Relaxed structures from a DFT study of these cases:
- Mo(CO)6 adsorbed on a full inhibitor layer of methanesulfonic acid (bound by MeSO3H → CH3SO3* + ½ H2; 6.1 per nm²) on bare W(110)
- the reaction [CH3O3S]* + Mo(CO)6 → [CH3O3S]Mo(CO)5* + CO at a full inhibitor layer of methanesulfonic acid (bound by MeSO3H → CH3SO3* + ½ H2; 6.1 per nm²) on bare W(110)
- the reaction Mo(CO)6 → Mo(CO)5* + CO* at a full inhibitor layer of methanesulfonic acid (bound by MeSO3H → CH3SO3* + ½ H2; 6.1 per nm²) on bare W(110)
- Mo(CO)6 adsorbed on a full inhibitor layer of methanesulfonic acid (bound by MeSO3H → CH3SO3* + ½ H2; 6.1 per nm²), less one molecule per cell, on bare W(110)
- the reaction [CH3O3S]* + Mo(CO)6 → [CH3O3S]Mo(CO)5* + CO at a full inhibitor layer of methanesulfonic acid (bound by MeSO3H → CH3SO3* + ½ H2; 6.1 per nm²), less one molecule per cell, on bare W(110)

They can include metastable forms and reference structures, such as a clean host or a free molecule. Learned potentials proposed many of the starting structures, and made any amorphous part.

A slab (C8H24O24S8W84), relaxed in r2SCAN+rVV10 with the first 42 atoms held:
148
Lattice="12.9382 0 0 -5.9863 11.47 0 0 0 25" pbc="T T F"
W 3.862 0.273 6
W 11.586 0.819 6
W 6.373 1.365 6
W 1.159 1.912 6
W 8.883 2.458 6
W 3.669 3.004 6
W -1.545 3.55 6
W 6.179 4.096 6
W 0.965 4.643 6
W 8.69 5.189 6
W 3.476 5.735 6
W -1.738 6.281 6
W 5.986 6.827 6
W 0.772 7.374 6
W 8.497 7.92 6
W 3.283 8.466 6
W -1.931 9.012 6
W 5.793 9.558 6
W 0.579 10.104 6
W -4.635 10.651 6
W 3.09 11.197 6
W 0 0 8.235
W 7.724 0.546 8.235
W 2.51 1.092 8.235
W 10.235 1.639 8.235
W 5.021 2.185 8.235
W -0.193 2.731 8.235
W 7.531 3.277 8.235
W 2.317 3.823 8.235
W 10.042 4.37 8.235
W 4.828 4.916 8.235
W -0.386 5.462 8.235
W 7.338 6.008 8.235
W 2.124 6.554 8.235
W -3.09 7.101 8.235
W 4.635 7.647 8.235
W -0.579 8.193 8.235
W 7.145 8.739 8.235
W 1.931 9.285 8.235
W -3.283 9.832 8.235
W 4.441 10.378 8.235
W -0.772 10.924 8.235
W 3.666 2.998 10.444
W 3.856 0.272 10.451
W 11.573 0.813 10.462
W 6.369 1.363 10.47
W 1.152 1.914 10.47
W 8.884 2.455 10.477
W -1.542 3.557 10.471
W 6.184 4.089 10.453
W 0.963 4.65 10.474
W 8.704 5.194 10.462
W 3.477 5.739 10.457
W -1.725 6.294 10.478
W 5.991 6.828 10.464
W 0.772 7.386 10.492
W 8.506 7.918 10.467
W 3.28 8.474 10.478
W -1.921 9.006 10.478
W 5.781 9.556 10.456
W 0.578 10.091 10.48
W -4.641 10.65 10.454
W 3.089 11.191 10.477
W 7.67 0.562 12.645
W 2.482 1.118 12.645
W 5.02 2.185 12.65
W -0.192 2.705 12.647
W 7.561 3.286 12.642
W 2.32 3.83 12.629
W 4.825 4.863 12.613
W 7.337 5.996 12.63
W 2.176 6.59 12.645
W 7.155 8.736 12.629
W -3.293 9.874 12.631
W -0.82 10.895 12.637
W 6.914 11.434 12.628
W 10.196 1.638 12.659
W 10.088 4.424 12.653
W -0.336 5.443 12.682
W -3.116 7.126 12.678
W 4.687 7.621 12.651
W 1.934 9.296 12.725
W 4.438 10.368 12.713
W -0.578 8.188 12.774
O 0.057 0.011 14.831
O 7.311 0.71 14.787
O 2.193 1.225 14.836
O 9.969 1.865 14.828
O 5.2 2.008 14.838
O 2.213 3.991 14.796
O 4.884 4.903 14.82
O 7.082 6.003 14.843
O 2.202 6.434 14.846
O 4.983 7.347 14.84
O 7.348 8.7 14.786
O -3.425 9.84 14.823
O -0.82 11.032 14.786
O 0.004 2.453 14.885
O 7.873 3.249 14.868
O 10.068 4.314 14.872
O 0.063 5.247 14.881
O -3.472 7.395 14.877
O -0.635 8.121 14.923
O 2.06 9.546 14.879
O 4.389 10.206 14.861
S 5.903 0.76 15.22
S 0.768 1.236 15.233
S 9.296 3.113 15.247
S 1.494 5.203 15.242
S 5.657 6.09 15.218
S -4.179 8.644 15.231
S 3.192 10.004 15.733
H 3.365 7.742 16.349
S -0.616 8.172 16.416
H -1.012 5.833 16.612
O 2.923 11.125 16.596
H -2.511 6.739 16.651
C 3.551 8.683 16.85
O -1.35 9.306 16.946
C 5.92 0.723 16.969
C 0.814 1.198 16.993
C 9.313 3.018 17.002
C 1.568 5.113 16.998
C 5.671 6.053 16.98
C -1.486 6.727 17
O 0.725 8.037 16.954
C -4.304 8.687 16.986
H 4.593 8.797 17.142
H 7.871 9.426 17.223
H 1.378 0.314 17.283
H 4.885 0.641 17.295
H 6.384 1.646 17.312
H 8.891 2.049 17.269
H 1.326 2.094 17.336
H 10.353 3.079 17.317
H 0.85 4.359 17.317
H 2.581 4.808 17.254
H 6.168 5.13 17.272
H 4.644 6.072 17.335
H 6.211 6.924 17.34
H 8.326 7.698 17.318
H 0.504 11.318 17.269
H -0.21 1.154 17.358
H 8.738 3.852 17.401
H 1.317 6.1 17.388
H -3.323 8.956 17.379
H 2.874 8.815 17.688
H -1.428 6.777 18.087

A slab (C14H24MoO30S8W84), relaxed in r2SCAN+rVV10 with the first 42 atoms held:
161
Lattice="12.9382 0 0 -5.9863 11.47 0 0 0 30" pbc="T T F"
W 3.862 0.273 6
W 11.586 0.819 6
W 6.373 1.365 6
W 1.159 1.912 6
W 8.883 2.458 6
W 3.669 3.004 6
W -1.545 3.55 6
W 6.179 4.096 6
W 0.965 4.643 6
W 8.69 5.189 6
W 3.476 5.735 6
W -1.738 6.281 6
W 5.986 6.827 6
W 0.772 7.374 6
W 8.497 7.92 6
W 3.283 8.466 6
W -1.931 9.012 6
W 5.793 9.558 6
W 0.579 10.104 6
W -4.635 10.651 6
W 3.09 11.197 6
W 0 0 8.235
W 7.724 0.546 8.235
W 2.51 1.092 8.235
W 10.235 1.639 8.235
W 5.021 2.185 8.235
W -0.193 2.731 8.235
W 7.531 3.277 8.235
W 2.317 3.823 8.235
W 10.042 4.37 8.235
W 4.828 4.916 8.235
W -0.386 5.462 8.235
W 7.338 6.008 8.235
W 2.124 6.554 8.235
W -3.09 7.101 8.235
W 4.635 7.647 8.235
W -0.579 8.193 8.235
W 7.145 8.739 8.235
W 1.931 9.285 8.235
W -3.283 9.832 8.235
W 4.441 10.378 8.235
W -0.772 10.924 8.235
W 3.666 2.998 10.447
W 3.856 0.274 10.453
W 11.574 0.813 10.462
W 6.368 1.363 10.469
W 1.153 1.915 10.472
W 8.884 2.455 10.476
W -1.542 3.558 10.47
W 6.183 4.088 10.453
W 0.964 4.649 10.475
W 8.704 5.194 10.462
W 3.477 5.737 10.457
W -1.726 6.294 10.479
W 5.99 6.827 10.464
W 0.772 7.385 10.49
W 8.506 7.918 10.467
W 3.281 8.473 10.477
W -1.923 9.006 10.477
W 5.781 9.555 10.455
W 0.578 10.09 10.479
W -4.641 10.651 10.454
W 3.09 11.19 10.474
W 7.677 0.56 12.64
W -0.192 2.707 12.648
W 7.562 3.285 12.642
W 2.317 3.833 12.638
W 4.823 4.858 12.615
W 7.337 5.995 12.63
W 2.173 6.592 12.642
W 7.154 8.735 12.628
W -3.294 9.877 12.631
W -0.817 10.893 12.636
W 6.913 11.434 12.627
W 2.483 1.123 12.651
W 10.198 1.636 12.659
W 5.024 2.181 12.656
W 10.087 4.425 12.654
W -0.342 5.445 12.682
W -3.118 7.126 12.68
W 4.688 7.619 12.651
W 1.937 9.295 12.723
W 4.441 10.366 12.711
W -0.581 8.19 12.775
O 0.05 0.015 14.824
O 7.341 0.694 14.773
O 2.18 1.232 14.844
O 9.973 1.864 14.825
O 5.234 1.99 14.841
O 2.194 4.018 14.811
O 4.887 4.895 14.816
O 7.083 5.998 14.838
O 2.181 6.459 14.832
O 4.983 7.336 14.841
O 7.342 8.701 14.779
O -3.435 9.844 14.82
O -0.794 11.019 14.778
O -0.008 2.456 14.876
O 7.876 3.243 14.863
O 10.066 4.312 14.867
O 0.043 5.266 14.873
O -3.478 7.401 14.879
O -0.646 8.134 14.915
O 2.071 9.534 14.874
O 4.402 10.18 14.854
S 5.935 0.741 15.219
S 0.755 1.241 15.237
S 9.298 3.111 15.25
S 1.473 5.233 15.244
S 5.66 6.081 15.219
S -4.187 8.649 15.233
S 3.206 9.985 15.73
H 3.368 7.723 16.355
S -0.643 8.209 16.41
H -1.024 5.864 16.611
O 2.947 11.111 16.587
H -2.523 6.766 16.676
C 3.55 8.666 16.853
O -1.402 9.335 16.916
C 5.983 0.663 16.966
C 0.768 1.204 16.997
C 9.314 3.021 17.003
C 1.539 5.205 16.998
C 5.676 6.033 16.979
C -1.492 6.757 17.006
O 0.698 8.11 16.956
C -4.329 8.696 16.986
O 3.725 2.832 17.114
H 4.589 8.779 17.157
H 7.845 9.437 17.211
H 0.653 11.305 17.225
H 1.394 0.367 17.303
H 4.97 0.47 17.309
H -0.259 1.079 17.335
H 6.374 1.611 17.334
H 8.889 2.056 17.276
H 10.354 3.079 17.319
H 2.578 5.035 17.264
H 6.183 5.113 17.266
H 4.649 6.041 17.334
H 8.296 7.708 17.318
H 1.194 2.138 17.352
H 8.742 3.856 17.401
H 0.912 4.388 17.352
H 1.195 6.177 17.351
H 6.205 6.907 17.351
H -3.354 8.965 17.39
H 2.867 8.803 17.685
H -1.417 6.808 18.092
C 3.898 3.003 18.23
O 7.246 3.803 19.741
O 3.632 6.43 19.867
C 6.134 3.613 19.95
C 3.804 5.307 20.012
Mo 4.131 3.297 20.241
C 2.107 2.995 20.416
C 4.474 1.276 20.475
O 0.974 2.832 20.451
O 4.662 0.157 20.599
C 4.327 3.558 22.278
O 4.436 3.697 23.406

A slab (C14H24MoO30S8W84), relaxed in r2SCAN+rVV10 with the first 42 atoms held:
161
Lattice="12.9382 0 0 -5.9863 11.47 0 0 0 30" pbc="T T F"
W 3.862 0.273 6
W 11.586 0.819 6
W 6.373 1.365 6
W 1.159 1.912 6
W 8.883 2.458 6
W 3.669 3.004 6
W -1.545 3.55 6
W 6.179 4.096 6
W 0.965 4.643 6
W 8.69 5.189 6
W 3.476 5.735 6
W -1.738 6.281 6
W 5.986 6.827 6
W 0.772 7.374 6
W 8.497 7.92 6
W 3.283 8.466 6
W -1.931 9.012 6
W 5.793 9.558 6
W 0.579 10.104 6
W -4.635 10.651 6
W 3.09 11.197 6
W 0 0 8.235
W 7.724 0.546 8.235
W 2.51 1.092 8.235
W 10.235 1.639 8.235
W 5.021 2.185 8.235
W -0.193 2.731 8.235
W 7.531 3.277 8.235
W 2.317 3.823 8.235
W 10.042 4.37 8.235
W 4.828 4.916 8.235
W -0.386 5.462 8.235
W 7.338 6.008 8.235
W 2.124 6.554 8.235
W -3.09 7.101 8.235
W 4.635 7.647 8.235
W -0.579 8.193 8.235
W 7.145 8.739 8.235
W 1.931 9.285 8.235
W -3.283 9.832 8.235
W 4.441 10.378 8.235
W -0.772 10.924 8.235
W 3.666 2.993 10.447
W 5.776 9.544 10.444
W 3.856 0.273 10.458
W 11.579 0.816 10.459
W 6.368 1.36 10.473
W 1.162 1.929 10.46
W 8.886 2.454 10.482
W -1.543 3.56 10.471
W 6.185 4.086 10.455
W 0.959 4.648 10.477
W 8.704 5.195 10.463
W 3.477 5.738 10.455
W -1.727 6.291 10.478
W 5.992 6.827 10.466
W 0.769 7.387 10.493
W 8.504 7.917 10.47
W 3.28 8.475 10.477
W -1.926 9.009 10.483
W 0.579 10.094 10.48
W -4.638 10.654 10.454
W 3.088 11.191 10.477
W 6.916 11.453 12.533
W 7.563 3.283 12.644
W 2.315 3.828 12.628
W 4.823 4.858 12.613
W 7.336 5.996 12.632
W 2.178 6.591 12.641
W 4.689 7.62 12.65
W 7.151 8.744 12.631
W -0.82 10.89 12.647
W 7.669 0.559 12.651
W 2.455 1.116 12.686
W 10.206 1.637 12.669
W 5.015 2.179 12.655
W -0.19 2.694 12.671
W 10.088 4.427 12.658
W -0.339 5.439 12.693
W -3.112 7.127 12.68
W 1.941 9.298 12.721
W -3.299 9.884 12.652
W 4.45 10.373 12.706
W -0.569 8.185 12.752
O 7.306 0.705 14.795
O 2.117 1.2 14.822
O 9.964 1.863 14.825
O 5.198 2.007 14.829
O -0.015 2.479 14.796
O 2.225 4.015 14.767
O 4.885 4.897 14.808
O 7.079 5.991 14.833
O 2.202 6.451 14.827
O 4.986 7.335 14.834
O 7.341 8.67 14.797
O 4.398 10.198 14.843
O -0.822 11.031 14.787
O 7.874 3.243 14.87
O 10.063 4.307 14.864
O 0.075 5.261 14.894
O -3.463 7.385 14.856
O 2.069 9.527 14.876
O -3.463 9.826 14.859
H 6.818 11.006 14.912
O -0.43 8.084 14.968
S 5.896 0.76 15.229
S 5.657 6.079 15.225
S 9.294 3.11 15.263
S 1.507 5.217 15.253
S -4.188 8.61 15.258
S 0.896 1.592 15.586
S 3.204 9.99 15.723
C -0.055 0.135 15.83
H 11.884 0.441 16.135
H -2.161 6.327 16.11
H 3.358 7.73 16.343
S -0.67 8.154 16.422
H -5.542 11.024 16.6
O 2.938 11.115 16.579
C 3.575 8.674 16.826
O -1.503 9.259 16.831
O 1.199 2.129 16.882
C -1.5 6.648 16.906
C 5.888 0.723 16.975
C 9.331 3.021 17.013
C 1.648 5.131 16.994
C 5.676 6.034 16.982
C -4.336 8.541 17.014
H -0.769 5.874 17.103
H 4.622 8.767 17.105
H 2.683 4.866 17.202
O 0.614 8.132 17.173
H 4.846 0.706 17.288
H 6.404 1.61 17.336
H 8.892 2.065 17.297
H 10.376 3.053 17.319
H 1.005 4.328 17.347
H 6.157 5.1 17.268
H 6.237 6.891 17.348
H 8.504 7.489 17.275
H 7.707 9.089 17.298
H 0.42 11.285 17.276
H 8.78 3.868 17.416
H 1.39 6.108 17.399
H 4.656 6.071 17.354
H -3.438 8.968 17.452
H 2.93 8.834 17.683
H -2.052 6.876 17.817
C 11.036 0.344 18.839
O 5.364 10.736 18.933
C 2.492 7.334 19.546
Mo 0.686 8.26 19.508
C 1.547 10.123 19.506
O 3.501 6.786 19.636
C -1.167 9.14 19.645
O 2.008 11.162 19.655
C -0.177 6.44 19.795
O -2.198 9.601 19.836
O -0.652 5.427 20.054
C 0.801 8.367 21.457
O 0.867 8.436 22.606

A slab (C13H24MoO29S8W84), relaxed in r2SCAN+rVV10 with the first 42 atoms held:
159
Lattice="12.9382 0 0 -5.9863 11.47 0 0 0 30" pbc="T T F"
W 3.862 0.273 6
W 11.586 0.819 6
W 6.373 1.365 6
W 1.159 1.912 6
W 8.883 2.458 6
W 3.669 3.004 6
W -1.545 3.55 6
W 6.179 4.096 6
W 0.965 4.643 6
W 8.69 5.189 6
W 3.476 5.735 6
W -1.738 6.281 6
W 5.986 6.827 6
W 0.772 7.374 6
W 8.497 7.92 6
W 3.283 8.466 6
W -1.931 9.012 6
W 5.793 9.558 6
W 0.579 10.104 6
W -4.635 10.651 6
W 3.09 11.197 6
W 0 0 8.235
W 7.724 0.546 8.235
W 2.51 1.092 8.235
W 10.235 1.639 8.235
W 5.021 2.185 8.235
W -0.193 2.731 8.235
W 7.531 3.277 8.235
W 2.317 3.823 8.235
W 10.042 4.37 8.235
W 4.828 4.916 8.235
W -0.386 5.462 8.235
W 7.338 6.008 8.235
W 2.124 6.554 8.235
W -3.09 7.101 8.235
W 4.635 7.647 8.235
W -0.579 8.193 8.235
W 7.145 8.739 8.235
W 1.931 9.285 8.235
W -3.283 9.832 8.235
W 4.441 10.378 8.235
W -0.772 10.924 8.235
W 3.666 2.993 10.447
W 5.775 9.545 10.443
W 3.856 0.273 10.458
W 11.579 0.816 10.459
W 6.368 1.36 10.473
W 1.162 1.929 10.46
W 8.886 2.454 10.482
W -1.543 3.56 10.472
W 6.185 4.086 10.455
W 0.959 4.648 10.478
W 8.704 5.195 10.463
W 3.478 5.738 10.455
W -1.725 6.29 10.477
W 5.991 6.827 10.466
W 0.769 7.387 10.493
W 8.504 7.917 10.47
W 3.28 8.476 10.478
W -1.925 9.009 10.483
W 0.578 10.094 10.48
W -4.638 10.655 10.454
W 3.088 11.191 10.477
W 6.917 11.452 12.532
W 7.562 3.283 12.643
W 2.314 3.828 12.628
W 4.822 4.858 12.613
W 7.335 5.995 12.633
W 2.178 6.591 12.641
W 7.152 8.744 12.631
W -0.82 10.891 12.648
W 7.668 0.559 12.65
W 2.454 1.116 12.688
W 10.206 1.637 12.669
W 5.013 2.179 12.655
W -0.191 2.693 12.673
W 10.088 4.428 12.658
W -0.339 5.438 12.694
W -3.112 7.126 12.678
W 4.689 7.622 12.65
W 1.942 9.298 12.721
W -3.298 9.886 12.652
W 4.451 10.374 12.707
W -0.569 8.185 12.752
O 7.303 0.707 14.793
O 2.112 1.193 14.822
O 9.964 1.862 14.823
O 5.196 2.008 14.829
O -0.022 2.467 14.801
O 2.224 4.017 14.768
O 4.883 4.898 14.808
O 7.079 5.991 14.833
O 2.202 6.453 14.825
O 4.986 7.336 14.835
O 7.342 8.671 14.796
O 4.399 10.204 14.844
O -0.823 11.032 14.787
O 7.873 3.243 14.872
O 10.063 4.307 14.866
O 0.074 5.262 14.895
O -3.463 7.383 14.852
O 2.072 9.527 14.876
O -3.46 9.824 14.859
O -0.429 8.086 14.969
H 6.77 11.028 14.973
S 5.894 0.762 15.228
S 5.656 6.079 15.225
S 9.294 3.108 15.261
S 1.508 5.22 15.253
S -4.186 8.609 15.256
S 0.901 1.598 15.598
S 3.204 9.998 15.723
C -0.035 0.141 15.891
H -2.159 6.329 16.11
H 11.93 0.444 16.275
H 3.379 7.739 16.346
S -0.671 8.159 16.423
H -5.465 11.026 16.618
O 2.933 11.123 16.575
C 3.578 8.686 16.831
O -1.506 9.263 16.829
O 1.224 2.16 16.879
C -1.5 6.652 16.907
C 5.887 0.724 16.974
C 9.334 3.014 17.012
C 1.651 5.143 16.994
C 5.676 6.032 16.982
C -4.334 8.533 17.012
H -0.767 5.88 17.105
H 4.621 8.792 17.122
H 2.685 4.873 17.201
O 0.613 8.14 17.175
H 4.845 0.707 17.288
H 6.403 1.611 17.335
H 8.905 2.052 17.292
H 10.38 3.063 17.314
H 6.148 5.093 17.266
H 6.245 6.883 17.349
H 8.508 7.48 17.269
H 7.709 9.079 17.298
H 0.418 11.286 17.274
H 8.774 3.854 17.418
H 1.004 4.346 17.355
H 1.399 6.124 17.392
H 4.657 6.077 17.355
H -3.436 8.96 17.451
H 2.919 8.838 17.68
H -2.051 6.88 17.817
C 2.487 7.337 19.546
Mo 0.683 8.263 19.509
C 1.545 10.129 19.507
O 3.496 6.788 19.635
C -1.174 9.136 19.649
O 2.003 11.168 19.657
C -0.183 6.445 19.796
O -2.208 9.589 19.841
O -0.663 5.435 20.056
C 0.799 8.371 21.46
O 0.862 8.434 22.609
